Relaxed point defects in Zr3WN6 (Cmc21)

Each is one defect in a periodic cell, named by the atoms that it adds and removes. Nearby atoms may have rearranged, and its site needn't be the most stable one. Unless it was free, the lattice is the bulk crystal's, which may come from another functional.

One interstitial N atom (N49W8Zr24, charge -2, atomic moments summing to 0.8 μB), loosely relaxed in r2SCAN:
81
Lattice="-8.5917 0 5.3206 -8.5917 0 -5.3206 0 -10.9338 0" pbc="T T T"
Zr -8.588 -9.899 -5.297
W -8.577 -3.245 -4.882
N -8.547 -7.757 -4.101
N -8.634 -4.953 -4.138
N -9.984 -2.484 -3.962
N -7.178 -2.506 -3.946
N -9.977 -10.707 -3.83
N -7.201 -10.739 -3.822
Zr -4.295 -6.493 -2.654
Zr -8.589 -1.029 -2.636
Zr -5.953 -9.879 -2.364
Zr -10.228 -4.365 -2.415
Zr -6.926 -4.418 -2.361
Zr -11.222 -9.886 -2.33
W -8.582 -7.654 -2.206
W -12.886 -2.211 -2.2
W -4.294 -2.201 -2.201
N -12.886 -8.749 -1.482
N -8.548 -5.927 -1.503
N -8.595 -3.113 -1.459
N -4.294 -8.62 -1.395
N -12.886 -0.5 -1.432
N -4.294 -0.475 -1.449
N -10.015 -8.405 -1.3
N -7.215 -8.434 -1.25
N -14.361 -5.613 -1.314
N -11.411 -5.614 -1.313
N -5.701 -2.959 -1.286
N -2.888 -2.959 -1.286
N -14.297 -2.95 -1.288
N -11.476 -2.95 -1.288
N -5.685 -5.693 -1.196
N -2.903 -5.693 -1.195
N -9.985 -0.208 -1.161
N -7.214 -0.214 -1.16
Zr -8.592 -9.899 0.023
Zr -12.886 -4.512 -0.016
Zr -4.294 -4.436 -0.011
N -12.888 -6.719 0.103
Zr -15.309 -6.635 0.295
Zr -10.462 -6.634 0.295
Zr -6.943 -6.498 0.289
Zr -1.645 -6.497 0.289
Zr -14.533 -1.035 0.314
Zr -11.239 -1.035 0.314
Zr -5.971 -1.033 0.308
Zr -2.618 -1.032 0.308
W -8.604 -3.246 0.438
W -4.294 -8.729 0.478
W -12.886 -8.644 0.476
N -12.887 -10.478 1.171
N -4.294 -10.465 1.213
N -8.632 -7.757 1.219
N -8.547 -4.953 1.182
N -12.886 -2.349 1.238
N -4.295 -2.317 1.22
N -5.703 -7.95 1.369
N -2.885 -7.95 1.369
N -5.685 -5.232 1.431
N -2.904 -5.232 1.431
N -10.003 -2.506 1.375
N -7.198 -2.484 1.359
N -9.98 -10.74 1.499
N -7.203 -10.708 1.491
N -14.331 -5.211 1.497
N -11.441 -5.212 1.497
N -14.364 -8.138 1.566
N -11.407 -8.139 1.565
Zr -4.294 -6.46 2.63
Zr -8.592 -1.03 2.685
Zr -6.953 -4.365 2.906
Zr -11.226 -9.879 2.956
Zr -5.958 -9.886 2.991
Zr -10.254 -4.418 2.959
W -8.597 -7.653 3.114
N -8.632 -5.926 3.817
N -8.586 -3.114 3.862
N -7.164 -8.404 4.02
N -9.965 -8.434 4.07
N -9.966 -0.214 4.161
N -7.195 -0.208 4.159

One interstitial Zr atom (N48W8Zr25, charge +4), loosely relaxed in r2SCAN:
81
Lattice="-8.5917 0 5.3206 -8.5917 0 -5.3206 0 -10.9338 0" pbc="T T T"
W -8.638 -3.325 -4.825
N -8.276 -7.884 -4.189
N -8.601 -5.066 -4.078
N -10.103 -2.719 -3.936
N -7.278 -2.49 -3.881
N -7.41 -10.622 -3.668
N -10.214 -0.156 -3.708
Zr -12.959 -6.48 -2.508
Zr -8.666 -1.16 -2.524
Zr -10.277 -4.506 -2.364
Zr -11.202 -9.943 -2.297
Zr -6.931 -4.444 -2.273
W -8.448 -7.708 -2.212
W -4.372 -2.276 -2.226
W -12.85 -2.182 -2.229
Zr -5.97 -10.085 -2.137
N -12.8 -0.449 -1.575
N -4.306 -8.662 -1.503
N -12.755 -8.576 -1.498
N -4.337 -0.571 -1.511
N -9.872 -8.471 -1.361
N -8.5 -6.004 -1.414
N -8.646 -3.185 -1.412
N -11.491 -2.987 -1.284
N -2.956 -3.006 -1.289
N -14.333 -2.806 -1.307
N -7.091 -8.459 -1.249
N -5.61 -5.702 -1.16
N -14.204 -5.445 -1.161
N -5.763 -2.974 -1.234
N -11.453 -5.722 -1.104
N -2.84 -5.706 -1.148
N -7.243 -0.313 -1.078
N -9.963 -0.215 -1.091
Zr -8.601 -9.918 0.062
Zr -4.258 -4.514 0.067
Zr -12.785 -4.366 0.073
Zr -15.466 -6.21 0.246
Zr -14.636 -1.306 0.203
Zr -2.725 -1.309 0.229
Zr -0.823 -9.774 0.331
Zr -15.27 -9.267 0.328
Zr -6.815 -6.564 0.299
Zr -10.15 -6.453 0.33
Zr -1.605 -6.542 0.257
Zr -6.009 -1.202 0.343
Zr -11.232 -1.069 0.327
W -4.16 -8.823 0.364
W -12.573 -8.624 0.383
W -8.652 -3.25 0.486
N -4.435 -10.532 1.037
N -13.094 -10.316 1.044
N -14.004 -7.672 1.046
N -2.471 -8.453 1.11
N -8.464 -7.795 1.21
N -8.619 -4.955 1.232
N -4.346 -2.44 1.217
N -12.92 -2.277 1.184
N -5.44 -7.944 1.342
N -10.035 -2.491 1.434
N -7.252 -10.776 1.548
N -10.01 -10.743 1.523
N -11.239 -7.964 1.466
N -2.923 -5.492 1.528
N -5.717 -5.27 1.512
N -11.465 -5.235 1.523
N -14.25 -5.099 1.545
N -7.253 -2.524 1.456
Zr -5.888 -9.836 2.728
Zr -12.84 -6.452 2.678
Zr -8.616 -0.988 2.753
Zr -11.181 -9.82 2.945
Zr -6.922 -4.308 2.891
Zr -10.242 -4.398 2.983
W -8.495 -7.581 3.072
N -6.925 -8.129 3.829
N -8.553 -5.848 3.85
N -9.888 -8.398 3.978
N -8.617 -3.027 3.958
N -10.096 -0.175 4.215
N -7.05 -10.833 4.266

One interstitial Zr atom (N48W8Zr25, charge +3, atomic moments summing to 0.8 μB), loosely relaxed in r2SCAN:
81
Lattice="-8.5917 0 5.3206 -8.5917 0 -5.3206 0 -10.9338 0" pbc="T T T"
W -8.628 -3.314 -4.834
N -8.307 -7.843 -4.18
N -8.594 -5.048 -4.075
N -10.097 -2.715 -3.947
N -7.269 -2.483 -3.892
N -7.405 -10.653 -3.681
N -10.228 -0.162 -3.691
Zr -12.953 -6.477 -2.508
Zr -8.659 -1.151 -2.541
Zr -10.269 -4.491 -2.366
Zr -11.198 -9.941 -2.282
Zr -6.932 -4.443 -2.268
Zr -5.972 -10.077 -2.172
W -8.442 -7.704 -2.212
W -4.371 -2.285 -2.225
W -12.856 -2.171 -2.223
N -12.802 -0.435 -1.565
N -4.29 -8.671 -1.505
N -12.732 -8.549 -1.489
N -4.342 -0.581 -1.503
N -9.865 -8.466 -1.364
N -8.503 -5.997 -1.415
N -8.64 -3.183 -1.412
N -11.49 -2.975 -1.288
N -2.957 -3.015 -1.287
N -14.334 -2.793 -1.296
N -7.085 -8.463 -1.247
N -5.615 -5.709 -1.161
N -14.199 -5.446 -1.152
N -5.761 -2.983 -1.23
N -11.447 -5.701 -1.115
N -2.837 -5.715 -1.148
N -7.242 -0.311 -1.09
N -9.961 -0.215 -1.08
Zr -8.59 -9.919 0.055
Zr -4.257 -4.52 0.064
Zr -12.779 -4.354 0.076
Zr -14.62 -1.251 0.232
Zr -2.73 -1.29 0.236
Zr -15.33 -9.242 0.271
Zr -6.819 -6.565 0.305
Zr -10.173 -6.48 0.317
Zr -1.599 -6.546 0.27
Zr -15.454 -6.206 0.273
Zr -6.009 -1.189 0.331
Zr -11.221 -1.062 0.34
Zr -0.798 -9.776 0.35
W -4.152 -8.826 0.363
W -12.659 -8.661 0.392
W -8.648 -3.254 0.489
N -4.421 -10.537 1.036
N -13.119 -10.373 1.071
N -2.474 -8.439 1.118
N -14.064 -7.682 1.125
N -8.481 -7.794 1.203
N -8.623 -4.962 1.23
N -4.349 -2.443 1.227
N -12.907 -2.293 1.187
N -5.436 -7.942 1.331
N -11.297 -7.988 1.442
N -10.037 -2.501 1.431
N -7.235 -10.771 1.525
N -9.994 -10.742 1.531
N -2.919 -5.483 1.526
N -11.464 -5.253 1.519
N -5.718 -5.271 1.515
N -14.237 -5.071 1.549
N -7.247 -2.525 1.452
Zr -5.879 -9.851 2.732
Zr -12.847 -6.459 2.669
Zr -8.595 -0.977 2.772
Zr -6.917 -4.3 2.902
Zr -11.172 -9.828 2.953
Zr -10.241 -4.41 2.982
W -8.492 -7.58 3.066
N -6.898 -8.12 3.773
N -8.547 -5.85 3.854
N -8.618 -3.041 3.941
N -9.871 -8.413 3.973
N -7.058 -10.863 4.222
N -10.09 -0.192 4.218

One interstitial W atom (N48W9Zr24, charge +6), loosely relaxed in r2SCAN:
81
Lattice="-8.5917 0 5.3206 -8.5917 0 -5.3206 0 -10.9338 0" pbc="T T T"
W -8.586 -3.292 -4.839
N -8.269 -7.906 -4.215
N -8.555 -5.038 -4.095
N -10.046 -2.687 -3.946
N -7.243 -2.403 -3.899
N -10.244 -0.127 -3.708
N -7.563 -10.415 -3.612
Zr -4.246 -6.475 -2.621
Zr -12.915 -6.442 -2.535
Zr -8.697 -1.158 -2.521
Zr -10.233 -4.5 -2.378
Zr -11.196 -9.932 -2.271
Zr -6.882 -4.445 -2.303
W -12.816 -2.164 -2.253
W -8.428 -7.719 -2.204
W -4.33 -2.241 -2.238
Zr -5.929 -10.032 -2.109
N -4.312 -8.642 -1.491
N -12.741 -8.541 -1.49
N -4.281 -0.526 -1.525
N -12.775 -0.448 -1.531
N -8.5 -6.013 -1.439
N -8.609 -3.174 -1.435
N -9.851 -8.469 -1.344
N -11.458 -2.977 -1.313
N -5.715 -2.96 -1.258
N -2.91 -2.979 -1.327
N -14.299 -2.798 -1.338
N -7.087 -8.438 -1.192
N -5.62 -5.706 -1.157
N -2.859 -5.687 -1.158
N -14.19 -5.465 -1.17
N -11.423 -5.7 -1.128
N -7.215 -0.29 -1.083
N -9.925 -0.204 -1.103
N -15.556 -10.711 -0.883
Zr -4.268 -4.486 0.046
Zr -8.591 -9.913 0.073
Zr -12.755 -4.407 0.068
Zr -1.616 -6.484 0.249
Zr -15.471 -6.239 0.227
Zr -14.525 -1.341 0.184
Zr -2.682 -1.314 0.21
Zr -10.17 -6.528 0.293
Zr -6.839 -6.536 0.311
Zr -11.147 -1.201 0.264
Zr -6.006 -1.188 0.348
Zr -0.916 -9.676 0.351
W -15.347 -9.364 0.413
W -4.203 -8.777 0.394
W -12.699 -8.702 0.363
W -8.591 -3.319 0.453
N -13.475 -10.336 1.042
N -14.143 -7.764 1.038
N -4.482 -10.477 1.059
N -2.521 -8.38 1.142
N -8.573 -5.02 1.197
N -4.312 -2.391 1.19
N -12.861 -2.296 1.169
N -8.482 -7.838 1.26
N -11.346 -8.05 1.402
N -5.491 -7.93 1.409
N -9.981 -2.553 1.417
N -7.222 -2.564 1.414
N -10.107 -10.79 1.501
N -2.9 -5.425 1.511
N -11.436 -5.31 1.51
N -5.686 -5.252 1.502
N -14.212 -5.147 1.533
N -7.294 -10.81 1.645
Zr -5.902 -9.781 2.739
Zr -8.743 -1.081 2.678
Zr -6.895 -4.319 2.89
Zr -11.175 -9.825 2.966
Zr -10.226 -4.429 2.953
W -8.498 -7.601 3.114
N -8.551 -5.854 3.839
N -8.605 -3.036 3.939
N -9.947 -8.337 3.962
N -6.987 -8.206 4.02
N -10.023 -0.134 4.209

One interstitial W atom (N48W9Zr24, charge +5, atomic moments summing to 0.8 μB), loosely relaxed in r2SCAN:
81
Lattice="-8.5917 0 5.3206 -8.5917 0 -5.3206 0 -10.9338 0" pbc="T T T"
W -8.59 -3.291 -4.845
N -8.265 -7.883 -4.217
N -8.555 -5.033 -4.097
N -10.056 -2.698 -3.959
N -7.25 -2.401 -3.906
N -10.258 -0.148 -3.697
N -7.546 -10.432 -3.6
Zr -12.917 -6.442 -2.534
Zr -8.674 -1.14 -2.533
Zr -10.235 -4.492 -2.385
Zr -11.194 -9.936 -2.263
Zr -6.888 -4.444 -2.296
W -8.416 -7.725 -2.21
W -4.338 -2.251 -2.235
W -12.826 -2.148 -2.239
Zr -5.945 -10.044 -2.131
N -4.3 -8.651 -1.489
N -12.715 -8.521 -1.497
N -4.285 -0.541 -1.511
N -12.79 -0.427 -1.511
N -9.844 -8.47 -1.354
N -8.502 -6.017 -1.447
N -8.611 -3.178 -1.435
N -11.466 -2.968 -1.311
N -2.921 -2.995 -1.324
N -14.308 -2.78 -1.327
N -7.078 -8.441 -1.19
N -5.621 -5.713 -1.163
N -2.856 -5.704 -1.162
N -14.187 -5.451 -1.17
N -5.722 -2.969 -1.25
N -11.423 -5.686 -1.134
N -7.223 -0.297 -1.074
N -9.928 -0.208 -1.093
N -15.605 -10.706 -0.923
Zr -4.266 -4.497 0.042
Zr -8.583 -9.917 0.072
Zr -12.757 -4.389 0.07
Zr -1.608 -6.505 0.248
Zr -15.464 -6.23 0.235
Zr -14.54 -1.288 0.204
Zr -2.698 -1.304 0.217
Zr -10.187 -6.543 0.284
Zr -6.839 -6.546 0.308
Zr -11.146 -1.186 0.283
Zr -0.854 -9.713 0.377
W -15.344 -9.319 0.365
W -4.19 -8.793 0.392
W -12.746 -8.723 0.355
Zr -6.004 -1.178 0.352
W -8.595 -3.314 0.454
N -4.467 -10.492 1.065
N -13.498 -10.361 1.078
N -2.502 -8.403 1.132
N -14.153 -7.734 1.072
N -8.493 -7.834 1.248
N -8.58 -5.017 1.187
N -4.32 -2.403 1.208
N -12.864 -2.294 1.173
N -11.38 -8.068 1.391
N -5.477 -7.932 1.396
N -7.221 -2.56 1.416
N -9.983 -2.549 1.421
N -10.086 -10.786 1.514
N -2.898 -5.44 1.505
N -11.44 -5.316 1.505
N -5.691 -5.255 1.499
N -14.211 -5.114 1.533
N -7.278 -10.802 1.625
Zr -12.847 -6.482 2.679
Zr -8.716 -1.06 2.696
Zr -5.892 -9.784 2.765
Zr -6.893 -4.308 2.891
Zr -11.167 -9.82 2.977
Zr -10.23 -4.435 2.954
W -8.491 -7.6 3.105
N -8.55 -5.854 3.832
N -8.608 -3.046 3.929
N -9.917 -8.36 3.972
N -6.955 -8.178 3.972
N -10.029 -0.148 4.221

N in place of one Zr atom (N49W8Zr23, charge +1), loosely relaxed in r2SCAN:
80
Lattice="-8.5917 0 5.3206 -8.5917 0 -5.3206 0 -10.9338 0" pbc="T T T"
W -8.622 -3.278 -4.855
N -8.731 -7.931 -4.05
N -8.719 -4.927 -4.018
N -10.002 -10.747 -3.863
N -10.015 -2.49 -3.94
N -7.207 -2.542 -3.926
N -7.235 -10.717 -3.809
Zr -12.8 -6.581 -2.69
Zr -8.636 -1.053 -2.663
Zr -4.228 -6.506 -2.504
Zr -11.168 -9.858 -2.407
Zr -10.273 -4.397 -2.414
Zr -7.03 -4.414 -2.374
Zr -6.044 -9.995 -2.274
W -8.567 -7.669 -2.234
W -12.914 -2.207 -2.216
W -4.303 -2.2 -2.2
N -12.834 -8.635 -1.472
N -4.344 -8.57 -1.512
N -8.584 -5.929 -1.47
N -12.931 -0.494 -1.458
N -4.316 -0.468 -1.465
N -8.589 -3.149 -1.436
N -7.174 -8.466 -1.3
N -9.991 -8.385 -1.291
N -14.249 -3.064 -1.279
N -5.721 -2.97 -1.325
N -2.911 -2.961 -1.269
N -11.476 -2.91 -1.29
N -11.52 -5.637 -1.186
N -5.7 -5.646 -1.177
N -9.991 -0.184 -1.193
N -2.91 -5.661 -1.145
N -7.235 -0.291 -1.149
N -14.25 -5.867 -0.846
Zr -8.612 -9.902 0.022
Zr -0.016 -9.868 -0.004
Zr -4.284 -4.43 0.047
Zr -12.696 -4.298 0.028
Zr -10.244 -6.548 0.256
Zr -6.918 -6.536 0.31
Zr -1.532 -6.523 0.3
Zr -5.995 -1.12 0.322
Zr -14.6 -1.045 0.31
Zr -11.223 -1.035 0.265
Zr -2.639 -1.041 0.273
W -4.308 -8.754 0.408
W -12.947 -8.673 0.365
N -14.362 -6.184 0.43
W -8.586 -3.29 0.457
N -14.278 -7.424 0.982
N -4.303 -10.478 1.169
N -13.072 -10.361 1.163
N -8.603 -7.797 1.201
N -8.61 -5.016 1.163
N -4.304 -2.355 1.212
N -12.864 -2.308 1.224
N -11.502 -8.029 1.284
N -5.699 -8.019 1.336
N -2.933 -7.959 1.335
N -10.009 -2.528 1.341
N -14.29 -5.196 1.353
N -7.177 -2.591 1.429
N -7.234 -10.787 1.483
N -10.034 -10.728 1.465
N -11.513 -5.312 1.501
N -2.915 -5.3 1.475
N -5.711 -5.336 1.641
Zr -8.641 -1.058 2.702
Zr -6.014 -9.939 2.93
Zr -11.237 -9.84 2.927
Zr -10.258 -4.431 2.953
Zr -6.996 -4.441 3.023
W -8.593 -7.647 3.101
N -8.661 -5.878 3.75
N -7.234 -8.541 3.908
N -8.618 -3.131 3.873
N -10.032 -8.37 4.013
N -10.012 -0.167 4.123
N -7.221 -0.279 4.156

N in place of one Zr atom (N49W8Zr23, charge +3), loosely relaxed in r2SCAN:
80
Lattice="-8.5917 0 5.3206 -8.5917 0 -5.3206 0 -10.9338 0" pbc="T T T"
W -8.615 -3.24 -4.879
N -9.818 -10.793 -4.071
N -8.62 -4.938 -4.115
N -8.55 -7.603 -4.042
N -7.193 -2.516 -3.962
N -7.265 -10.776 -3.946
N -10.027 -2.491 -3.948
Zr -4.291 -6.512 -2.656
Zr -12.856 -6.473 -2.647
Zr -11.154 -9.738 -2.469
Zr -8.574 -1.108 -2.529
Zr -5.954 -9.827 -2.425
Zr -10.28 -4.406 -2.407
Zr -6.918 -4.446 -2.41
W -8.545 -7.614 -2.206
W -12.965 -2.161 -2.232
W -4.301 -2.187 -2.223
N -12.773 -8.617 -1.514
N -4.296 -8.645 -1.53
N -8.599 -3.11 -1.47
N -4.292 -0.486 -1.463
N -8.56 -5.901 -1.425
N -13.04 -0.465 -1.449
N -9.961 -8.417 -1.3
N -7.134 -8.413 -1.314
N -14.378 -2.882 -1.282
N -11.547 -2.908 -1.336
N -5.695 -2.948 -1.323
N -2.869 -2.894 -1.295
N -10.03 -0.167 -1.287
N -11.465 -5.657 -1.18
N -5.677 -5.681 -1.187
N -14.234 -5.639 -1.196
N -2.912 -5.648 -1.187
N -7.206 -0.163 -1.171
Zr -8.622 -9.85 -0.015
Zr -12.871 -4.457 0.015
Zr -4.315 -4.459 0.01
N -0.526 -10.772 0.1
N -16.376 -10.738 0.125
Zr -2.753 -1.208 0.247
Zr -11.212 -1.064 0.228
Zr -15.484 -6.581 0.265
Zr -10.25 -6.53 0.28
Zr -6.912 -6.519 0.273
Zr -1.621 -6.52 0.269
Zr -14.415 -1.222 0.291
Zr -6.023 -1.08 0.317
W -12.872 -8.791 0.394
W -4.201 -8.758 0.364
W -8.615 -3.356 0.403
N -4.195 -10.449 1.149
N -12.896 -10.499 1.154
N -8.561 -7.864 1.217
N -8.611 -5.052 1.211
N -12.899 -2.329 1.176
N -4.35 -2.323 1.183
N -14.265 -8.042 1.328
N -11.468 -8.05 1.325
N -5.622 -8.018 1.298
N -2.817 -8.012 1.314
N -7.236 -2.574 1.314
N -10.005 -2.539 1.312
N -9.996 -10.794 1.475
N -14.273 -5.295 1.472
N -11.496 -5.291 1.479
N -5.698 -5.283 1.477
N -2.911 -5.273 1.472
N -7.184 -10.857 1.694
Zr -8.7 -1.196 2.533
Zr -5.912 -9.576 2.774
Zr -11.145 -9.719 2.902
Zr -10.266 -4.457 2.961
Zr -6.934 -4.46 2.964
W -8.564 -7.671 3.109
N -7.075 -8.369 3.941
N -10.05 -8.31 3.946
N -8.556 -5.931 3.864
N -8.604 -3.097 3.857
N -9.77 -0.155 4.259

N in place of one Zr atom (N49W8Zr23, charge -1), loosely relaxed in r2SCAN:
80
Lattice="-8.5917 0 5.3206 -8.5917 0 -5.3206 0 -10.9338 0" pbc="T T T"
W -8.619 -3.295 -4.87
N -8.734 -7.932 -4.049
N -8.791 -4.928 -4.013
N -9.993 -2.467 -3.96
N -7.194 -2.566 -3.947
N -7.2 -10.758 -3.837
N -9.996 -10.714 -3.837
Zr -12.855 -6.561 -2.666
Zr -8.604 -1.03 -2.657
Zr -4.275 -6.613 -2.627
Zr -5.954 -9.883 -2.382
Zr -10.271 -4.397 -2.424
Zr -7.027 -4.415 -2.406
Zr -11.192 -9.83 -2.35
W -8.554 -7.669 -2.237
W -12.893 -2.185 -2.222
W -4.298 -2.214 -2.195
N -12.916 -8.592 -1.452
N -8.562 -5.928 -1.488
N -4.251 -8.617 -1.435
N -8.589 -3.132 -1.447
N -12.891 -0.473 -1.443
N -4.296 -0.486 -1.442
N -7.167 -8.453 -1.282
N -9.978 -8.379 -1.273
N -5.703 -5.675 -1.296
N -14.269 -2.985 -1.325
N -5.722 -2.984 -1.33
N -2.916 -2.999 -1.269
N -11.468 -2.923 -1.294
N -2.916 -5.73 -1.167
N -11.445 -5.648 -1.194
N -9.979 -0.18 -1.175
N -7.203 -0.23 -1.179
N -14.197 -5.718 -1.008
Zr -17.17 -9.869 0.004
Zr -8.56 -9.9 0.012
N -14.938 -5.25 -0.031
Zr -4.29 -4.476 -0.004
Zr -12.63 -4.342 0.018
Zr -10.233 -6.575 0.262
Zr -6.916 -6.534 0.267
Zr -1.558 -6.53 0.311
Zr -14.573 -1.071 0.304
Zr -5.985 -1.077 0.295
Zr -11.209 -1.016 0.293
Zr -2.623 -1.028 0.306
W -8.596 -3.287 0.446
W -4.279 -8.754 0.455
W -12.927 -8.731 0.48
N -8.618 -5.021 1.139
N -12.89 -10.481 1.209
N -4.287 -10.475 1.211
N -8.576 -7.795 1.196
N -14.423 -5.196 1.193
N -12.858 -2.353 1.231
N -4.299 -2.343 1.21
N -5.7 -8 1.326
N -10.016 -2.534 1.339
N -11.473 -8.001 1.357
N -2.922 -7.948 1.399
N -7.189 -2.565 1.395
N -7.194 -10.767 1.48
N -9.968 -10.733 1.49
N -14.234 -8.013 1.498
N -11.528 -5.309 1.488
N -5.724 -5.32 1.537
N -2.946 -5.289 1.47
Zr -8.588 -1.059 2.691
Zr -11.195 -9.888 2.962
Zr -5.972 -9.893 2.963
Zr -10.281 -4.467 2.96
Zr -7.002 -4.45 3.035
W -8.598 -7.658 3.1
N -8.698 -5.891 3.72
N -7.226 -8.507 3.918
N -8.631 -3.139 3.859
N -10 -8.415 4.043
N -7.19 -0.261 4.149
N -9.975 -0.211 4.146

N in place of one Zr atom (N49W8Zr23, charge -3), loosely relaxed in r2SCAN:
80
Lattice="-8.5917 0 5.3206 -8.5917 0 -5.3206 0 -10.9338 0" pbc="T T T"
W -8.6 -3.314 -4.865
N -8.747 -7.943 -4.04
N -8.801 -4.942 -4.01
N -9.974 -2.457 -3.974
N -7.202 -10.777 -3.851
N -10 -10.716 -3.851
N -7.179 -2.577 -3.939
Zr -8.603 -1.04 -2.666
Zr -12.912 -6.52 -2.582
Zr -5.95 -9.882 -2.397
Zr -11.189 -9.824 -2.365
Zr -6.975 -4.458 -2.417
Zr -10.267 -4.424 -2.389
W -8.557 -7.67 -2.23
W -12.863 -2.176 -2.239
W -4.302 -2.231 -2.213
N -12.929 -8.611 -1.464
N -8.557 -5.931 -1.478
N -12.844 -0.457 -1.487
N -4.278 -0.5 -1.47
N -4.273 -8.633 -1.44
N -8.592 -3.134 -1.436
N -14.292 -2.882 -1.358
N -7.167 -8.46 -1.292
N -9.975 -8.399 -1.264
N -5.726 -2.961 -1.311
N -2.915 -3.011 -1.293
N -11.468 -2.942 -1.279
N -11.415 -5.696 -1.187
N -5.695 -5.674 -1.23
N -2.932 -5.749 -1.165
N -9.967 -0.187 -1.187
N -7.196 -0.229 -1.194
N -14.177 -5.758 -1.035
Zr -17.164 -9.871 -0.007
Zr -8.557 -9.898 0
N -14.844 -5.103 -0.004
Zr -4.3 -4.476 0.013
Zr -12.775 -4.367 -0.022
Zr -10.251 -6.554 0.284
Zr -6.933 -6.503 0.298
Zr -1.589 -6.507 0.323
Zr -14.571 -1.104 0.293
Zr -5.981 -1.082 0.277
Zr -11.199 -1.031 0.285
Zr -2.613 -1.033 0.293
W -12.913 -8.746 0.47
W -4.291 -8.725 0.454
W -8.592 -3.288 0.451
N -12.862 -10.492 1.189
N -4.293 -10.459 1.177
N -8.575 -7.804 1.209
N -8.615 -5.026 1.152
N -12.871 -2.323 1.204
N -4.287 -2.325 1.191
N -5.714 -7.983 1.336
N -14.408 -5.293 1.329
N -11.487 -7.983 1.377
N -2.926 -7.938 1.405
N -10.001 -2.518 1.353
N -7.191 -2.536 1.378
N -7.192 -10.759 1.465
N -9.966 -10.724 1.479
N -14.255 -8.084 1.464
N -11.527 -5.292 1.491
N -5.737 -5.269 1.536
N -2.951 -5.249 1.483
Zr -12.929 -6.561 2.621
Zr -8.575 -1.059 2.671
Zr -11.199 -9.885 2.959
Zr -5.969 -9.889 2.954
Zr -10.285 -4.493 2.955
W -8.609 -7.663 3.11
Zr -6.958 -4.481 3.125
N -8.707 -5.899 3.747
N -7.246 -8.529 3.922
N -8.618 -3.145 3.871
N -10.012 -8.426 4.047
N -7.178 -0.255 4.132
N -9.966 -0.215 4.132

N in place of one Zr atom (N49W8Zr23, charge -5), loosely relaxed in r2SCAN:
80
Lattice="-8.5917 0 5.3206 -8.5917 0 -5.3206 0 -10.9338 0" pbc="T T T"
W -8.535 -3.206 -4.857
N -8.021 -0.283 -4.692
N -8.572 -4.936 -4.185
N -8.597 -7.569 -4.051
N -10.007 -2.586 -3.959
N -7.228 -10.662 -3.81
N -7.101 -2.603 -3.828
N -10.271 -10.874 -3.712
Zr -8.639 -1.032 -2.685
Zr -5.956 -9.954 -2.402
Zr -10.255 -4.411 -2.422
Zr -6.932 -4.42 -2.413
Zr -11.234 -9.905 -2.323
W -8.584 -7.638 -2.201
W -12.872 -2.152 -2.205
W -4.383 -2.191 -2.224
N -4.322 -8.601 -1.451
N -8.58 -5.895 -1.46
N -12.92 -8.538 -1.438
N -8.619 -3.132 -1.441
N -11.471 -2.965 -1.357
N -4.406 -0.467 -1.448
N -12.766 -0.439 -1.428
N -10.01 -8.391 -1.311
N -7.18 -8.431 -1.322
N -5.739 -2.992 -1.278
N -2.969 -2.958 -1.315
N -11.495 -5.653 -1.212
N -5.675 -5.68 -1.203
N -14.273 -5.639 -1.214
N -2.913 -5.641 -1.213
N -14.241 -2.964 -1.246
N -7.286 -0.271 -1.134
N -9.967 -0.209 -1.112
Zr -8.604 -9.855 -0.007
Zr -12.891 -4.417 -0.014
Zr -4.302 -4.417 -0.027
Zr -15.515 -6.598 0.241
Zr -1.674 -6.599 0.246
Zr -10.26 -6.473 0.284
Zr -6.926 -6.466 0.287
Zr -14.551 -1.081 0.277
Zr -2.658 -1.069 0.305
Zr -11.211 -0.951 0.333
Zr -6.018 -0.944 0.307
W -12.9 -8.736 0.433
W -4.321 -8.729 0.431
W -8.602 -3.202 0.455
N -12.859 -10.477 1.184
N -4.431 -10.447 1.182
N -8.597 -7.704 1.175
N -8.592 -4.929 1.196
N -12.866 -2.362 1.211
N -4.331 -2.338 1.235
N -11.522 -7.898 1.291
N -5.679 -7.873 1.313
N -7.253 -10.546 1.436
N -14.296 -7.994 1.374
N -2.903 -7.997 1.354
N -14.262 -5.3 1.45
N -2.913 -5.285 1.44
N -10.005 -2.451 1.375
N -7.204 -2.443 1.378
N -9.988 -10.585 1.482
N -11.474 -5.213 1.464
N -5.707 -5.193 1.461
Zr -12.869 -6.501 2.64
Zr -4.312 -6.482 2.638
Zr -8.594 -0.949 2.721
Zr -11.182 -9.913 3.036
Zr -5.981 -9.884 2.962
Zr -10.274 -4.368 2.976
Zr -6.917 -4.367 2.97
W -8.598 -7.658 3.096
N -8.588 -5.921 3.835
N -10.092 -8.294 3.932
N -7.134 -8.328 3.947
N -8.579 -3.125 3.867
N -6.898 -0.455 3.851
N -10.15 -0.377 4.025
